Relaxed structures: P-3m1 HfS2(0001) on C2221 Y3TaO7(110)

4 cells of HfS2(0001) on 1 of Y3TaO7(110), with [1-100] along [1-10]; the film is strained by +2.3% and +2.2% in the plane and −1.4% along its normal. The learned potential PET-MAD placed the film on the substrate, for up to three pairs of terminations. DFT then relaxed up to 6 Å on each side of the interface, with the rest of the substrate held and the rest of the film rigid, and the same atoms of each slab alone.

The interface (16 Hf, 42 O, 32 S, 6 Ta and 18 Y atoms), relaxed in r2SCAN+rVV10:
114
Lattice="6.424 0 0 0 7.4245 0 0 0 53.76" pbc="T T F"
O 2.3 3.737 7.276
O 5.466 1.874 7.424
O 5.433 5.501 7.632
Y 3.35 1.954 7.983
Y 0.265 3.684 8.13
Y 3.425 5.281 8.393
Y 6.245 7.416 8.472
O 1.305 1.722 9.044
O 1.406 5.785 9.013
O 4.07 0.171 9.251
O 4.047 3.376 9.407
O 6.279 3.981 10.789
O 6.242 7.205 10.786
O 3.817 5.548 10.861
Y 0.97 1.871 11.228
Y 1.382 5.624 11.212
Ta 4.402 3.713 11.28
Ta 4.317 7.417 11.255
O 2.455 0.242 11.701
O 4.941 1.852 11.666
O 2.455 3.516 11.749
O 4.671 7.117 13.139
O 4.545 3.9 13.235
O 1.036 1.856 13.44
O 1.118 5.568 13.499
Y 5.355 1.802 14.071
Y 2.332 3.712 14.124
Y 2.106 0 14.441
Y 5.507 5.515 14.493
O 3.32 1.856 15.066
O 3.402 5.568 15.125
O 6.317 0.188 15.329
O 6.19 3.405 15.425
O 1.991 7.236 16.823
O 5.908 5.568 16.909
O 1.942 4.02 16.974
Ta 0.054 0 17.324
Y 3.046 1.91 17.315
Ta 0.062 3.712 17.311
Y 3.494 5.622 17.32
O 4.599 0.308 17.661
O 0.632 1.856 17.726
O 4.549 3.524 17.812
O 0.35 7.117 19.21
O 0.224 3.9 19.306
O 3.125 1.822 19.493
O 3.227 5.583 19.551
Y 4.412 3.701 20.15
Y 1.036 1.785 20.161
Y 4.206 7.423 20.549
Y 1.179 5.536 20.556
O 5.406 1.911 21.203
O 5.473 5.493 21.255
O 2.022 0.154 21.373
O 2.151 3.465 21.379
O 4.146 7.287 22.829
O 1.518 5.542 22.878
Ta 2.122 3.663 23.244
Y 5.6 5.626 23.423
Ta 2.166 7.397 23.389
Y 5.105 1.902 23.464
O 3.976 4.103 23.483
O 0.312 0.339 23.64
O 0.255 3.432 23.61
O 2.691 1.852 23.672
O 2.747 6.57 25.004
S 1.709 4.248 26.236
S 5.285 6.37 26.255
S 1.581 1.116 26.433
S 4.955 2.588 26.386
Hf 2.819 6.405 26.983
Hf 6.069 4.492 27.798
Hf 6.086 0.779 27.944
Hf 2.873 2.642 27.916
S 3.874 4.676 28.942
S 3.83 0.632 29.004
S 0.881 6.305 28.986
S 0.668 2.697 29.277
S 1.767 0.796 32.131
S 4.979 2.652 32.131
S 1.767 4.508 32.131
S 4.979 6.364 32.131
Hf 6.051 0.797 33.53
Hf 2.839 2.653 33.53
Hf 6.051 4.509 33.53
Hf 2.839 6.365 33.53
S 3.908 0.797 34.929
S 0.696 2.653 34.929
S 3.908 4.51 34.929
S 0.696 6.366 34.929
S 1.767 0.796 37.935
S 4.979 2.652 37.935
S 1.767 4.508 37.935
S 4.979 6.364 37.935
Hf 6.051 0.797 39.334
Hf 2.839 2.653 39.334
Hf 6.051 4.509 39.334
Hf 2.839 6.365 39.334
S 3.908 0.797 40.733
S 0.696 2.653 40.733
S 3.908 4.51 40.733
S 0.696 6.366 40.733
S 1.763 0.793 43.741
S 4.975 2.649 43.741
S 1.763 4.505 43.741
S 4.975 6.361 43.741
Hf 6.047 0.788 45.138
Hf 2.835 2.644 45.138
Hf 6.047 4.5 45.138
Hf 2.835 6.356 45.138
S 3.907 0.795 46.535
S 0.695 2.651 46.535
S 3.907 4.507 46.535
S 0.695 6.363 46.535

The strained slab of P-3m1 HfS2(0001) alone (16 Hf and 32 S atoms), relaxed in r2SCAN+rVV10:
48
Lattice="6.424 0 0 0 7.4245 0 0 0 33.6" pbc="T T F"
S 1.761 0.813 6.685
S 4.973 2.669 6.685
S 1.761 4.525 6.685
S 4.973 6.381 6.685
Hf 6.042 0.813 8.087
Hf 2.83 2.669 8.087
Hf 6.042 4.525 8.087
Hf 2.83 6.381 8.087
S 3.899 0.813 9.489
S 0.687 2.669 9.489
S 3.899 4.525 9.489
S 0.687 6.381 9.489
S 1.754 0.807 12.486
S 4.966 2.663 12.486
S 1.754 4.519 12.486
S 4.966 6.376 12.486
Hf 6.038 0.808 13.884
Hf 2.826 2.664 13.884
Hf 6.038 4.521 13.884
Hf 2.826 6.377 13.884
S 3.896 0.809 15.283
S 0.683 2.665 15.283
S 3.896 4.521 15.283
S 0.683 6.377 15.283
S 1.754 0.807 18.29
S 4.966 2.663 18.29
S 1.754 4.519 18.29
S 4.966 6.376 18.29
Hf 6.038 0.808 19.688
Hf 2.826 2.664 19.688
Hf 6.038 4.521 19.688
Hf 2.826 6.377 19.688
S 3.896 0.809 21.087
S 0.683 2.665 21.087
S 3.896 4.521 21.087
S 0.683 6.377 21.087
S 1.75 0.804 24.095
S 4.962 2.661 24.095
S 1.75 4.517 24.095
S 4.962 6.373 24.095
Hf 6.034 0.8 25.492
Hf 2.822 2.656 25.492
Hf 6.034 4.512 25.492
Hf 2.822 6.368 25.492
S 3.894 0.806 26.889
S 0.682 2.662 26.889
S 3.894 4.518 26.889
S 0.682 6.374 26.889

The interface (16 Hf, 42 O, 32 S, 6 Ta and 18 Y atoms), relaxed in r2SCAN+rVV10:
114
Lattice="6.424 0 0 0 7.4245 0 0 0 53.76" pbc="T T F"
O 3.732 2.911 6.773
O 6.274 3.998 7.946
O 6.212 7.154 7.932
O 3.835 5.577 8.041
O 2.575 0.383 8.211
Ta 4.356 3.655 8.244
Y 0.972 1.955 8.382
Y 1.386 5.593 8.384
Ta 4.405 7.366 8.569
O 5.034 1.823 8.915
O 2.386 3.604 8.994
O 4.543 3.871 10.447
O 4.414 7.16 10.414
O 1.075 1.746 10.51
O 1.115 5.653 10.566
Y 5.363 1.853 11.233
Y 2.407 3.727 11.234
Y 5.491 5.468 11.642
Y 2.109 0 11.689
O 3.306 1.867 12.259
O 3.402 5.568 12.313
O 6.317 0.188 12.518
O 6.19 3.405 12.614
O 1.991 7.236 14.012
O 5.908 5.568 14.097
O 1.942 4.02 14.162
Ta 0.054 0 14.512
Y 3.046 1.91 14.504
Ta 0.062 3.712 14.5
Y 3.494 5.622 14.508
O 4.599 0.308 14.85
O 0.632 1.856 14.915
O 4.549 3.524 15
O 0.35 7.117 16.398
O 0.224 3.9 16.494
O 3.138 1.856 16.699
O 3.221 5.568 16.758
Y 1.034 1.802 17.33
Y 4.434 3.712 17.382
Y 4.208 0 17.7
Y 1.185 5.515 17.752
O 5.422 1.856 18.325
O 5.505 5.568 18.384
O 1.995 0.188 18.588
O 1.869 3.405 18.684
O 4.084 3.962 20.123
O 4.087 7.229 20.084
O 1.599 5.565 20.167
Ta 2.144 0.006 20.545
Y 5.148 1.918 20.602
Ta 2.219 3.712 20.567
Y 5.58 5.58 20.585
O 0.258 0.274 21.049
O 2.716 1.839 20.96
O 0.294 3.489 21.033
O 2.493 7.09 22.413
O 2.465 3.879 22.57
O 5.121 2.1 22.797
O 5.23 5.421 22.759
Y 0.28 3.703 23.348
Y 3.117 1.579 23.426
Y 6.292 7.4 23.627
Y 3.213 5.648 23.826
O 1.1 1.78 24.162
O 1.07 5.604 24.344
O 4.261 0.026 24.491
S 3.254 1.808 26.837
S 0.043 3.654 26.842
S 3.271 5.48 26.86
S 0.048 7.354 26.866
Hf 5.397 1.793 28.239
Hf 2.182 7.375 28.237
Hf 2.183 3.635 28.271
Hf 5.419 5.505 28.276
S 4.321 7.363 29.644
S 1.117 1.786 29.653
S 4.333 3.644 29.661
S 1.137 5.508 29.656
S 3.258 1.791 32.668
S 0.046 3.647 32.668
S 3.258 5.503 32.668
S 0.046 7.359 32.668
Hf 5.398 1.792 34.067
Hf 2.186 3.648 34.067
Hf 5.398 5.504 34.067
Hf 2.186 7.361 34.067
S 1.117 1.792 35.466
S 4.329 3.649 35.466
S 1.117 5.505 35.466
S 4.329 7.361 35.466
S 3.258 1.791 38.473
S 0.046 3.647 38.473
S 3.258 5.503 38.473
S 0.046 7.359 38.473
Hf 5.398 1.792 39.871
Hf 2.186 3.648 39.871
Hf 5.398 5.504 39.871
Hf 2.186 7.361 39.871
S 1.117 1.792 41.27
S 4.329 3.649 41.27
S 1.117 5.505 41.27
S 4.329 7.361 41.27
S 3.262 1.788 44.278
S 0.05 3.645 44.278
S 3.262 5.501 44.278
S 0.05 7.357 44.278
Hf 5.403 1.784 45.675
Hf 2.191 3.64 45.675
Hf 5.403 5.496 45.675
Hf 2.191 7.352 45.675
S 1.118 1.79 47.072
S 4.33 3.646 47.072
S 1.118 5.502 47.072
S 4.33 7.358 47.072
